Relaxed surfaces of LiLa4GaO8 (Cmmm)

Miller indices refer to the conventional cell with roughly a = 5.4 Å, b = 12.7 Å, c = 5.4 Å. A slab's termination, or an adsorbate's site, needn't be the most stable one. Unless it was free, the lattice is the bulk crystal's, which may come from another functional.

A (131) slab (4 Ga, 16 La, 4 Li and 32 O atoms), relaxed in r2SCAN with the first 22 atoms held:
56
Lattice="7.6251 0 0 -1.9113 8.5609 0 0 0 27.0988" pbc="T T F"
La 1.901 5.112 11.872
La 5.714 5.12 11.879
Ga -0.003 2.547 12.131
Li 3.809 2.547 12.131
O 5.736 2.537 12.142
O 1.883 2.556 12.12
La -0.007 8.534 12.382
La 3.806 8.542 12.389
O 5.714 6.836 13.419
O -0.016 1.287 13.534
O 1.901 6.919 13.494
O 3.825 1.26 13.565
O -0.003 4.189 13.605
O 3.809 4.272 13.679
La 1.905 2.573 14.716
La 5.717 2.566 14.709
Li 0 0 14.968
Ga 3.813 0 14.968
O 5.698 0.01 14.957
O 0.015 8.551 14.979
La -0.003 5.995 15.227
La 3.809 5.988 15.22
O 3.807 3.037 8.294
O 1.866 0.224 8.502
O 5.759 0.287 8.488
O 2.025 5.289 9.002
O 5.572 5.278 9.045
Ga 3.793 4.743 9.079
La 1.927 7.685 9.087
La 5.687 7.67 9.165
Li 0.012 5.155 9.438
La 2.007 2.285 9.563
La 5.6 2.324 9.579
O 0.003 3.684 10.537
O 3.791 0.882 10.648
O 0.022 0.811 10.818
O 3.787 3.944 10.786
O 0.032 6.652 10.846
O 3.743 6.799 10.871
O 5.78 4.308 16.228
O 3.788 1.736 16.281
O 1.866 4.456 16.253
O 5.736 7.163 16.313
O 0.019 1.665 16.451
O 1.895 7.423 16.562
La 5.834 0.223 17.52
La 1.802 0.262 17.535
Li 1.886 5.953 17.661
La 3.836 3.438 17.934
La -0.029 3.422 18.012
Ga 5.729 6.365 18.02
O -0.128 5.819 18.097
O 3.951 5.829 18.054
O 1.943 2.322 18.597
O 5.675 2.26 18.611
O 5.716 8.071 18.805

A (111) slab (3 Ga, 12 La, 3 Li and 24 O atoms), relaxed in r2SCAN with the first 14 atoms held:
42
Lattice="6.9171 0 0 -2.0995 7.3303 0 0 0 25.9788" pbc="T T F"
Li 0 0 11.486
O -0.527 1.853 11.473
Ga -1.05 3.665 11.486
O 5.344 5.477 11.5
O 0.982 4.247 12.119
O 2.135 0.611 12.151
La 4.258 1.22 12.812
La 3.218 4.888 12.815
O 5.344 3.528 13.293
O 4.291 7.163 13.332
La 0.559 2.141 13.813
La -0.5 5.804 13.81
O 2.683 2.75 14.474
O 1.736 6.444 14.506
O 0.357 1.927 7.708
O -0.741 5.899 7.705
Li 0.343 4.071 7.829
Ga 1.306 0.378 7.908
O 2.976 0.876 8.776
O 2.036 4.528 8.978
La 5.349 1.483 9.251
La 4.244 5.23 9.265
O 0.339 0.108 9.583
O -0.705 3.754 9.561
La 0.608 6.107 10.143
La 1.66 2.483 10.152
O 2.715 6.761 10.849
O 3.856 3.081 10.936
Li 4.695 3.324 15.075
O 5.263 1.495 15.189
O 4.208 5.179 15.164
Ga 3.678 7.001 15.157
O 0.974 0.251 15.613
O -0.024 3.976 15.696
La 3.087 0.909 16.547
La 2.091 4.524 16.561
O 3.45 6.931 17.13
La -1.476 5.442 17.249
La -0.513 1.918 17.267
O 4.561 3.294 17.44
O 1.642 2.439 17.58
O 0.623 6.133 17.57

A (110) slab (6 Ga, 24 La, 6 Li and 48 O atoms), relaxed in r2SCAN with the first 34 atoms held:
84
Lattice="6.9171 0 0 0 10.7882 0 0 0 30.5307" pbc="T T F"
La 3.218 2.697 12.107
La 3.218 8.091 12.107
Li 4.818 0 12.784
Li 4.818 5.394 12.784
La 6.417 2.697 13.46
La 6.417 8.091 13.46
O 0.035 0 13.687
O 0.035 5.394 13.687
O 4.291 1.373 14.028
O 4.291 4.021 14.028
O 4.291 6.767 14.028
O 4.291 9.415 14.028
O 1.736 2.697 14.406
O 1.736 8.091 14.406
La 2.159 0 14.585
La 2.159 5.394 14.585
Ga 3.768 2.697 15.265
Ga 3.768 8.091 15.265
La 5.377 0 15.946
La 5.377 5.394 15.946
O 5.8 2.697 16.125
O 5.8 8.091 16.125
O 3.245 1.373 16.502
O 3.245 4.021 16.502
O 3.245 6.767 16.502
O 3.245 9.415 16.502
O 0.583 0 16.844
O 0.583 5.394 16.844
La 1.119 2.697 17.071
La 1.119 8.091 17.071
Li 2.718 0 17.747
Li 2.718 5.394 17.747
La 4.317 2.697 18.424
La 4.317 8.091 18.424
Li 0.274 0 8.135
O 2.018 0 8.815
La 1.439 2.92 8.779
La 1.439 7.868 8.779
O 6.41 1.372 8.967
O 2.111 5.394 8.972
O 6.41 9.416 8.967
O 6.384 4.063 9.094
O 6.384 6.725 9.094
O 3.698 2.694 9.613
O 3.698 8.094 9.613
La 4.103 0 9.699
La 4.284 5.394 9.727
Ga 5.618 2.675 10.088
Ga 5.618 8.113 10.088
La 0.505 0 10.975
O 1.067 2.719 11.118
La 0.512 5.394 11.055
O 1.067 8.069 11.118
O 5.364 1.372 11.47
O 5.338 3.99 11.522
O 5.338 6.798 11.522
O 5.364 9.417 11.47
O 2.713 0 11.826
O 2.689 5.394 11.958
O 4.847 0 18.573
O 4.822 5.394 18.704
O 2.198 1.404 19.008
O 2.198 9.385 19.008
O 2.172 4.022 19.06
O 2.172 6.766 19.06
O 6.469 2.675 19.413
O 6.469 8.113 19.413
La 0.106 0 19.476
La 0.113 5.394 19.556
Ga 1.917 2.719 20.442
Ga 1.917 8.069 20.442
La 3.251 0 20.803
La 3.433 5.394 20.832
O 3.838 2.7 20.918
O 3.838 8.088 20.918
O 1.151 1.331 21.436
O 1.151 9.457 21.436
O 5.424 0 21.559
O 1.126 4.022 21.563
O 1.126 6.767 21.563
O 5.518 5.394 21.716
La 6.096 2.474 21.751
La 6.096 8.314 21.751
Li 0.344 5.394 22.396
